Relaxed structures from a DFT study of interstitial Ni at the Ga core of the 30° Shockley partial in GaAs (F-43m)

They can include metastable forms and reference structures, such as a clean host or a free molecule. Learned potentials proposed many of the starting structures, and made any amorphous part.

The defect in the dipole's cell (As288Ga288Ni, charge +2), relaxed in r2SCAN:
577
Lattice="21.4436 -19.6645 0.9696 20.3312 19.6645 -0.8532 0 0 16.0337" pbc="T T T"
As 12.495 9.399 -0.357
Ga 28.722 10.223 -0.281
As 17.194 6.131 -0.181
Ga 26.449 6.948 -0.203
As 19.487 9.395 -0.164
As 26.424 9.394 -0.207
Ga 14.831 10.203 -0.234
Ga 21.802 10.209 -0.157
As 14.858 12.667 -0.21
Ga 24.113 13.479 -0.152
As 21.911 2.853 -0.065
Ga 17.259 3.681 -0.115
Ga 24.209 3.677 -0.094
As 24.149 6.126 -0.147
Ga 19.512 6.942 -0.149
As 21.804 12.663 -0.125
Ga 17.189 13.485 -0.134
As 24.137 15.932 -0.08
As 17.251 15.945 -0.048
Ga 19.585 16.779 -0.024
As 12.969 -0.458 0.143
As 19.733 -0.414 0.073
Ga 15.214 0.412 0.056
Ga 22.034 0.403 0.059
Ga 26.863 -2.859 0.24
As 31.575 -3.621 0.325
Ga 12.988 -2.918 0.287
As 29.294 -6.944 0.405
Ga 10.73 -6.303 0.469
Ga 31.634 -6.125 0.521
As 10.757 -3.896 0.475
As 8.393 -7.009 0.598
Ga 6.1 -2.901 0.717
Ga 34.078 -2.94 0.818
As 6.138 -0.428 0.856
Ga 3.901 0.442 0.962
As 41.209 -0.421 1.101
As 34.368 -0.417 1.205
Ga 38.922 0.424 1.161
As 4.221 2.883 1.2
Ni 32.246 -1.524 1.308
Ga 6.584 3.682 1.265
As 6.637 6.139 1.369
Ga 34.57 3.795 1.457
As 34.546 6.223 1.518
Ga 32.236 0.762 1.564
Ga 8.983 6.919 1.559
Ga 11.329 10.23 1.623
As 11.427 2.806 1.683
As 32.232 3.107 1.658
As 13.689 6.126 1.724
Ga 29.908 6.994 1.682
As 29.896 9.431 1.701
As 9.58 -0.623 1.761
Ga 13.743 3.67 1.8
Ga 27.654 3.701 1.835
As 27.619 6.147 1.797
Ga 16.016 6.94 1.808
As 16.001 9.397 1.786
As 22.958 9.392 1.843
Ga 18.325 10.21 1.838
Ga 25.266 10.206 1.806
As 25.262 12.655 1.834
As 18.432 2.856 1.914
As 25.376 2.857 1.917
Ga 20.741 3.674 1.925
As 20.677 6.125 1.864
Ga 22.985 6.941 1.855
As 18.341 12.668 1.871
Ga 20.661 13.487 1.89
As 30.112 -0.406 1.988
Ga 25.537 0.409 2.031
As 20.711 15.943 1.971
Ga 23.028 16.774 1.953
As 16.279 -0.416 2.116
As 23.237 -0.418 2.064
Ga 11.765 0.393 2.075
Ga 18.576 0.409 2.074
As 18.735 -16.779 2.199
Ga 21.054 -15.951 2.169
As 21.112 -13.497 2.247
As 21.049 -3.681 2.195
Ga 16.41 -2.867 2.218
Ga 23.36 -2.869 2.2
Ga 23.434 -12.682 2.259
Ga 16.525 -12.646 2.3
As 16.511 -10.203 2.329
As 23.455 -10.225 2.289
Ga 18.822 -9.394 2.288
Ga 25.78 -9.416 2.335
As 25.774 -6.955 2.311
As 18.795 -6.945 2.273
Ga 21.108 -6.133 2.259
As 14.118 -3.703 2.306
As 28.059 -3.675 2.294
Ga 14.158 -6.155 2.35
Ga 28.101 -6.143 2.384
Ga 9.556 -3.01 2.405
Ga 30.397 -2.91 2.36
As 30.448 -10.268 2.488
Ga 11.877 -9.434 2.464
As 11.863 -6.995 2.494
As 32.802 -6.952 2.561
Ga 7.233 -6.2 2.614
As 7.25 -3.757 2.667
Ga 7.492 0.412 2.743
Ga 35.15 -6.184 2.764
As 35.214 -3.723 2.847
Ga 37.551 -2.889 2.936
As 2.83 -0.426 2.971
Ga 0.549 0.423 3.029
As 37.723 -0.417 3.141
Ga 35.469 0.502 3.239
As 7.797 2.824 3.258
As 35.629 2.941 3.46
Ga 10.171 3.58 3.61
As 10.164 6.065 3.597
Ga 33.393 6.996 3.553
Ga 31.025 3.807 3.707
As 31.071 6.228 3.683
Ga 12.493 6.919 3.703
As 12.496 9.395 3.656
Ga 28.733 10.229 3.719
As 14.927 2.851 3.847
As 17.189 6.123 3.828
Ga 26.453 6.957 3.806
As 19.488 9.394 3.844
As 26.43 9.404 3.799
Ga 14.828 10.204 3.781
As 14.854 12.668 3.812
As 21.914 2.854 3.938
As 28.8 2.88 3.854
Ga 17.252 3.67 3.897
Ga 24.209 3.679 3.914
As 24.153 6.129 3.858
Ga 19.508 6.939 3.861
Ga 21.804 10.211 3.851
As 21.816 12.667 3.882
Ga 17.183 13.485 3.877
Ga 24.129 13.488 3.855
As 24.181 15.946 3.926
Ga 22.06 0.405 4.049
Ga 28.977 0.438 4.024
As 17.241 15.945 3.966
Ga 19.57 16.775 3.989
As 19.769 -0.418 4.067
As 26.695 -0.421 4.069
Ga 15.057 0.408 4.088
As 22.187 -16.782 4.167
Ga 24.519 -15.953 4.181
Ga 17.62 -15.93 4.226
As 17.579 -3.689 4.218
As 24.54 -3.687 4.227
Ga 19.88 -2.868 4.188
As 12.733 -0.437 4.197
As 17.651 -13.48 4.294
As 24.585 -13.499 4.267
Ga 19.967 -12.668 4.26
Ga 26.918 -12.693 4.333
As 19.973 -10.215 4.29
Ga 15.354 -9.407 4.347
Ga 22.291 -9.404 4.29
As 15.329 -6.961 4.339
As 22.273 -6.95 4.273
Ga 17.634 -6.139 4.279
Ga 24.593 -6.144 4.3
Ga 12.941 -2.884 4.298
Ga 26.859 -2.874 4.267
As 13.05 -10.238 4.433
As 26.948 -10.231 4.354
As 29.29 -6.953 4.419
As 31.643 -3.644 4.439
Ga 29.282 -9.428 4.466
Ga 10.671 -6.139 4.485
Ga 31.623 -6.127 4.534
As 10.637 -3.662 4.498
As 8.384 -6.992 4.602
Ga 6.17 -2.903 4.719
Ga 34.002 -2.895 4.825
As 6.413 -0.44 4.814
Ga 4.088 0.415 4.933
As 41.138 -0.423 5.114
As 34.267 -0.425 5.186
Ga 38.855 0.427 5.179
As 4.25 2.871 5.198
Ga 6.599 3.672 5.259
As 6.647 6.133 5.366
Ga 34.541 3.799 5.502
As 34.535 6.224 5.551
Ga 8.987 6.918 5.562
Ga 11.33 10.23 5.637
Ga 32.203 0.666 5.662
As 11.386 2.782 5.714
As 32.222 3.048 5.694
As 13.678 6.108 5.738
Ga 29.899 7.004 5.707
As 29.892 9.438 5.707
Ga 13.724 3.644 5.817
As 27.612 6.15 5.804
Ga 16.009 6.929 5.817
As 15.999 9.388 5.793
Ga 18.324 10.206 5.845
Ga 25.264 10.201 5.815
As 25.257 12.648 5.847
As 18.437 2.856 5.918
As 25.361 2.857 5.927
Ga 20.744 3.673 5.931
Ga 27.638 3.704 5.862
As 20.679 6.124 5.871
Ga 22.987 6.939 5.862
As 22.958 9.389 5.851
As 18.343 12.664 5.875
Ga 20.664 13.486 5.893
Ga 23.035 16.781 5.947
Ga 18.594 0.408 6.044
Ga 25.492 0.407 6.047
As 20.718 15.942 5.969
As 16.304 -0.422 6.062
As 23.204 -0.423 6.073
As 30.13 -0.427 6.076
As 18.723 -16.78 6.216
Ga 21.045 -15.949 6.182
As 21.041 -3.686 6.207
Ga 16.411 -2.872 6.21
Ga 23.35 -2.874 6.209
As 21.106 -13.496 6.258
Ga 16.518 -12.65 6.318
Ga 23.428 -12.677 6.27
As 16.507 -10.207 6.346
As 23.451 -10.222 6.299
Ga 18.818 -9.397 6.301
Ga 25.777 -9.416 6.347
As 25.771 -6.956 6.322
As 18.79 -6.948 6.287
Ga 14.162 -6.159 6.344
Ga 21.102 -6.138 6.271
As 14.119 -3.709 6.283
As 28.061 -3.681 6.309
Ga 11.628 0.382 6.272
Ga 11.877 -9.439 6.438
As 11.866 -7.001 6.433
Ga 28.098 -6.148 6.398
Ga 30.4 -2.888 6.382
As 30.45 -10.27 6.496
As 32.794 -6.958 6.57
Ga 7.227 -6.213 6.632
Ga 9.524 -3.009 6.623
As 7.226 -3.775 6.712
Ga 35.128 -6.155 6.771
As 35.166 -3.684 6.857
Ga 37.523 -2.884 6.941
As 2.862 -0.417 6.906
Ga 7.352 0.432 6.943
Ga 0.573 0.423 6.979
As 37.673 -0.417 7.164
As 9.517 -0.617 7.253
Ga 35.389 0.462 7.301
As 7.76 2.85 7.286
As 35.605 2.912 7.482
Ga 10.15 3.597 7.632
As 10.156 6.076 7.608
Ga 33.371 7.019 7.578
Ga 31.036 3.787 7.744
As 31.061 6.219 7.693
Ga 12.49 6.921 7.714
As 12.496 9.395 7.666
Ga 28.721 10.223 7.727
As 17.196 6.129 7.836
Ga 26.447 6.947 7.82
As 26.424 9.394 7.808
Ga 14.828 10.209 7.782
As 14.854 12.675 7.805
As 14.949 2.849 7.854
As 21.907 2.851 7.95
As 28.789 2.892 7.864
Ga 17.261 3.679 7.902
Ga 24.204 3.675 7.93
As 24.147 6.125 7.868
Ga 19.514 6.941 7.868
As 19.488 9.394 7.852
Ga 21.803 10.208 7.859
As 21.806 12.662 7.891
Ga 17.186 13.486 7.878
Ga 24.115 13.478 7.864
As 24.139 15.931 7.936
Ga 28.906 0.453 8.026
As 17.246 15.945 7.958
Ga 19.58 16.779 7.986
As 19.729 -0.416 8.082
As 26.646 -0.425 8.063
Ga 15.217 0.411 8.072
Ga 22.029 0.401 8.064
As 22.195 -16.783 8.166
Ga 24.527 -15.956 8.178
Ga 17.593 -15.945 8.239
As 17.561 -3.683 8.228
As 24.53 -3.693 8.233
Ga 19.864 -2.866 8.195
As 12.971 -0.458 8.159
As 17.642 -13.493 8.307
As 24.589 -13.502 8.267
Ga 19.958 -12.676 8.272
Ga 26.924 -12.703 8.335
As 19.97 -10.223 8.3
Ga 22.287 -9.41 8.3
As 22.269 -6.956 8.281
Ga 17.622 -6.135 8.289
Ga 24.587 -6.148 8.309
Ga 12.989 -2.918 8.303
Ga 26.844 -2.875 8.273
As 13.028 -10.204 8.447
As 26.95 -10.238 8.361
Ga 15.341 -9.401 8.359
As 15.314 -6.953 8.35
As 29.29 -6.952 8.43
Ga 29.282 -9.428 8.474
Ga 10.73 -6.304 8.484
Ga 31.62 -6.103 8.533
As 10.758 -3.896 8.491
As 31.646 -3.616 8.45
As 8.393 -7.009 8.609
Ga 6.101 -2.902 8.733
Ga 34.003 -2.817 8.867
As 6.139 -0.429 8.869
Ga 3.903 0.442 8.973
As 41.203 -0.42 9.096
Ga 38.913 0.419 9.154
As 4.223 2.883 9.215
As 34.142 -0.364 9.261
Ga 6.585 3.682 9.282
As 6.638 6.139 9.386
Ga 34.487 3.769 9.523
As 34.529 6.203 9.552
Ga 8.983 6.919 9.577
Ga 11.328 10.236 9.643
As 11.428 2.805 9.7
As 32.189 3.006 9.706
As 13.691 6.124 9.742
Ga 29.893 7.019 9.707
As 29.889 9.45 9.716
As 9.581 -0.623 9.779
Ga 13.744 3.668 9.817
As 27.613 6.147 9.816
Ga 16.017 6.94 9.823
As 16.002 9.398 9.798
Ga 25.266 10.207 9.822
As 18.433 2.855 9.931
As 25.368 2.858 9.939
Ga 20.741 3.672 9.943
Ga 27.654 3.697 9.892
As 20.678 6.124 9.882
Ga 22.987 6.94 9.874
As 22.959 9.391 9.86
Ga 18.326 10.211 9.853
As 18.341 12.668 9.883
As 25.262 12.656 9.85
Ga 20.66 13.487 9.904
As 30.032 -0.413 10.013
As 20.71 15.943 9.981
Ga 23.027 16.774 9.967
As 16.283 -0.415 10.132
As 23.2 -0.423 10.078
Ga 11.766 0.392 10.092
Ga 18.581 0.408 10.09
Ga 25.486 0.408 10.056
As 18.73 -16.786 10.215
Ga 21.048 -15.954 10.184
As 21.034 -3.688 10.209
Ga 16.411 -2.866 10.235
Ga 23.341 -2.874 10.213
As 21.108 -13.501 10.263
Ga 16.505 -12.657 10.326
Ga 23.431 -12.686 10.276
As 16.504 -10.212 10.349
As 23.449 -10.23 10.307
Ga 18.815 -9.401 10.306
As 18.789 -6.951 10.291
As 25.763 -6.964 10.328
Ga 21.1 -6.139 10.276
As 14.119 -3.701 10.323
As 28.039 -3.689 10.313
Ga 25.774 -9.422 10.353
Ga 14.158 -6.152 10.368
Ga 28.085 -6.149 10.403
Ga 9.556 -3.01 10.422
Ga 30.354 -2.837 10.355
Ga 32.159 0.662 10.386
As 30.449 -10.268 10.506
Ga 11.875 -9.428 10.485
As 11.862 -6.99 10.511
As 32.794 -6.949 10.568
Ga 7.233 -6.2 10.628
As 7.251 -3.757 10.683
Ga 35.134 -6.161 10.768
As 35.189 -3.698 10.847
Ga 7.49 0.411 10.76
Ga 37.547 -2.891 10.942
As 2.831 -0.426 10.979
Ga 0.551 0.423 11.03
As 37.782 -0.435 11.143
Ga 35.507 0.379 11.222
As 7.796 2.823 11.275
As 35.62 2.863 11.464
Ga 10.171 3.579 11.627
As 10.164 6.065 11.614
Ga 33.379 7.006 11.575
Ga 31.072 3.861 11.715
As 31.051 6.271 11.701
Ga 12.493 6.92 11.72
As 12.496 9.396 11.671
Ga 28.73 10.237 11.738
As 17.19 6.124 11.844
Ga 26.452 6.96 11.824
As 26.428 9.407 11.817
Ga 14.828 10.207 11.79
As 14.853 12.67 11.81
As 14.928 2.851 11.865
As 28.835 2.87 11.869
Ga 17.253 3.67 11.915
Ga 24.209 3.678 11.936
As 24.153 6.129 11.877
Ga 19.51 6.94 11.878
As 19.488 9.395 11.861
Ga 21.805 10.212 11.868
As 21.815 12.669 11.898
Ga 17.184 13.481 11.891
Ga 24.129 13.489 11.872
As 24.178 15.947 11.942
Ga 28.896 0.394 12.026
As 21.913 2.854 11.959
As 17.242 15.939 11.973
Ga 19.57 16.773 11.999
As 19.765 -0.418 12.09
As 26.62 -0.422 12.088
Ga 15.061 0.408 12.106
Ga 22.055 0.405 12.076
As 22.188 -16.782 12.179
Ga 17.585 -15.952 12.236
Ga 24.518 -15.953 12.195
As 17.578 -3.688 12.236
As 24.512 -3.697 12.238
Ga 19.878 -2.868 12.207
As 12.736 -0.436 12.215
As 17.644 -13.498 12.309
As 24.586 -13.499 12.283
Ga 19.957 -12.678 12.276
Ga 26.919 -12.691 12.349
As 19.967 -10.224 12.307
Ga 22.284 -9.411 12.307
As 22.264 -6.958 12.29
Ga 24.583 -6.151 12.316
Ga 17.634 -6.138 12.297
Ga 12.942 -2.883 12.316
Ga 26.818 -2.87 12.267
As 26.95 -10.229 12.371
Ga 15.353 -9.403 12.365
As 15.33 -6.958 12.356
As 29.294 -6.944 12.431
As 31.644 -3.592 12.419
As 13.052 -10.229 12.452
Ga 29.284 -9.42 12.481
Ga 10.671 -6.134 12.503
Ga 31.62 -6.08 12.525
As 10.638 -3.658 12.515
As 8.383 -6.985 12.621
Ga 6.168 -2.904 12.736
Ga 34.023 -2.857 12.846
As 6.408 -0.441 12.831
Ga 4.082 0.415 12.95
Ga 32.248 0.654 12.884
As 41.17 -0.427 13.125
As 34.372 -0.438 13.242
Ga 38.897 0.422 13.18
As 4.248 2.871 13.214
Ga 6.598 3.672 13.276
As 6.647 6.133 13.383
Ga 34.52 3.773 13.484
As 34.543 6.207 13.551
Ga 8.987 6.92 13.577
Ga 11.327 10.241 13.646
As 11.386 2.782 13.731
As 32.238 2.983 13.652
Ga 29.893 7.025 13.72
As 29.889 9.455 13.731
Ga 13.724 3.645 13.834
Ga 27.658 3.701 13.845
As 13.678 6.108 13.754
As 27.613 6.151 13.821
Ga 16.009 6.931 13.832
As 15.998 9.39 13.806
Ga 25.264 10.203 13.833
As 18.437 2.857 13.938
As 25.373 2.86 13.946
As 20.679 6.125 13.889
Ga 22.987 6.94 13.88
As 22.957 9.39 13.869
Ga 18.323 10.207 13.862
As 18.342 12.665 13.892
As 25.255 12.65 13.865
Ga 20.662 13.487 13.91
As 30.24 -0.348 13.983
Ga 20.744 3.674 13.95
As 20.715 15.944 13.986
Ga 23.033 16.781 13.964
As 16.305 -0.421 14.082
As 23.2 -0.421 14.107
Ga 18.595 0.409 14.067
Ga 25.485 0.409 14.079
As 18.728 -16.782 14.219
Ga 21.045 -15.949 14.193
As 21.041 -3.685 14.227
Ga 16.413 -2.871 14.229
Ga 23.35 -2.872 14.23
As 21.108 -13.496 14.271
Ga 16.515 -12.653 14.327
Ga 23.429 -12.676 14.285
As 23.452 -10.221 14.314
Ga 18.819 -9.398 14.317
As 25.773 -6.954 14.336
As 18.791 -6.948 14.305
Ga 21.103 -6.137 14.289
As 14.121 -3.706 14.301
As 28.037 -3.671 14.294
Ga 30.337 -2.79 14.302
Ga 11.627 0.382 14.288
As 16.509 -10.208 14.36
Ga 25.778 -9.413 14.362
Ga 14.163 -6.156 14.361
Ga 28.099 -6.134 14.403
As 30.451 -10.267 14.511
Ga 11.877 -9.431 14.453
As 11.866 -6.995 14.451
As 32.792 -6.942 14.567
Ga 9.523 -3.008 14.64
Ga 7.227 -6.213 14.652
As 7.225 -3.774 14.731
Ga 35.138 -6.18 14.78
As 35.199 -3.718 14.841
As 2.862 -0.416 14.929
Ga 37.551 -2.887 14.958
Ga 0.573 0.424 15.005
Ga 7.348 0.432 14.96
As 37.766 -0.427 15.181
Ga 35.501 0.438 15.225
As 9.515 -0.616 15.27
As 7.758 2.85 15.303
As 35.631 2.896 15.459
Ga 10.148 3.597 15.648
Ga 31.062 3.785 15.643
As 10.155 6.076 15.624
Ga 33.384 7.02 15.567
As 31.075 6.218 15.692
Ga 12.489 6.924 15.728
Ga 28.997 0.462 15.937
As 14.948 2.85 15.871
As 28.815 2.902 15.861
As 26.713 -0.407 16.073
As 22.193 -16.782 16.182
Ga 24.526 -15.956 16.195
Ga 17.607 -15.943 16.244
As 17.564 -3.681 16.247
Ga 19.868 -2.864 16.216
As 17.651 -13.49 16.316
As 24.59 -13.501 16.283
Ga 19.965 -12.672 16.285
As 19.976 -10.219 16.315
Ga 22.292 -9.405 16.316
As 22.277 -6.95 16.298
Ga 17.624 -6.133 16.306
Ga 24.597 -6.14 16.324
As 24.546 -3.683 16.252
Ga 26.925 -12.701 16.351
As 26.951 -10.235 16.376
Ga 15.345 -9.398 16.372
As 15.316 -6.951 16.367
As 13.033 -10.203 16.458
Ga 29.283 -9.424 16.487
